Relaxed surfaces of RuTa2O6 (P42/mnm)

Miller indices refer to the conventional cell with roughly a = 4.8 Å, c = 9.1 Å. A slab's termination, or an adsorbate's site, needn't be the most stable one. Unless it was free, the lattice is the bulk crystal's, which may come from another functional.

A (001) slab (48 O, 8 Ru and 16 Ta atoms), relaxed in r2SCAN with the first 42 atoms held:
72
Lattice="4.8604 0 0 0 9.7208 0 0 0 32.4436" pbc="T T F"
Ru 0 0 11.836
O 3.344 1.516 11.836
O 1.516 3.344 11.836
Ru 0 4.86 11.836
O 3.344 6.376 11.836
O 1.516 8.205 11.836
O 1.025 1.025 13.345
O 3.835 3.835 13.345
O 1.025 5.885 13.345
O 3.835 8.696 13.345
Ta 2.43 2.43 13.38
Ta 2.43 7.291 13.38
Ta 0 0 14.678
O 3.455 1.405 14.713
O 1.405 3.455 14.713
Ta 0 4.86 14.678
O 3.455 6.266 14.713
O 1.405 8.316 14.713
O 0.914 0.914 16.222
Ru 2.43 2.43 16.222
O 3.946 3.946 16.222
O 0.914 5.775 16.222
Ru 2.43 7.291 16.222
O 3.946 8.806 16.222
O 3.455 1.405 17.731
O 1.405 3.455 17.731
O 3.455 6.266 17.731
O 1.405 8.316 17.731
Ta 0 0 17.765
Ta 0 4.86 17.765
O 1.025 1.025 19.099
Ta 2.43 2.43 19.064
O 3.835 3.835 19.099
O 1.025 5.885 19.099
Ta 2.43 7.291 19.064
O 3.835 8.696 19.099
Ru 0 0 20.608
O 3.344 1.516 20.608
O 1.516 3.344 20.608
Ru 0 4.86 20.608
O 3.344 6.376 20.608
O 1.516 8.205 20.608
O 0.66 0.876 7.344
O 0.011 3.906 7.475
Ru 1.572 2.51 7.797
O 3.292 1.316 8.88
O 3.401 6.259 8.911
Ta 0.118 0.198 9.01
Ta 4.717 4.894 9.044
O 1.342 8.397 9.006
O 1.666 3.824 9.166
Ta 2.415 7.364 10.229
O 3.834 8.743 10.225
Ta 2.459 2.413 10.292
O 3.961 3.741 10.338
O 0.972 5.958 10.285
O 0.957 1.092 10.44
O 3.904 8.629 22.003
O 0.899 5.98 22.105
O 1.027 0.978 22.219
Ta 2.445 2.357 22.215
O 3.888 3.763 22.158
Ta 2.401 7.308 22.152
O 3.194 5.897 23.277
O 3.519 1.324 23.438
Ta 0.144 4.827 23.399
Ta 4.743 9.522 23.434
O 1.46 3.462 23.532
O 1.568 8.404 23.563
Ru 3.289 7.211 24.646
O 4.849 5.815 24.969
O 4.2 8.844 25.1
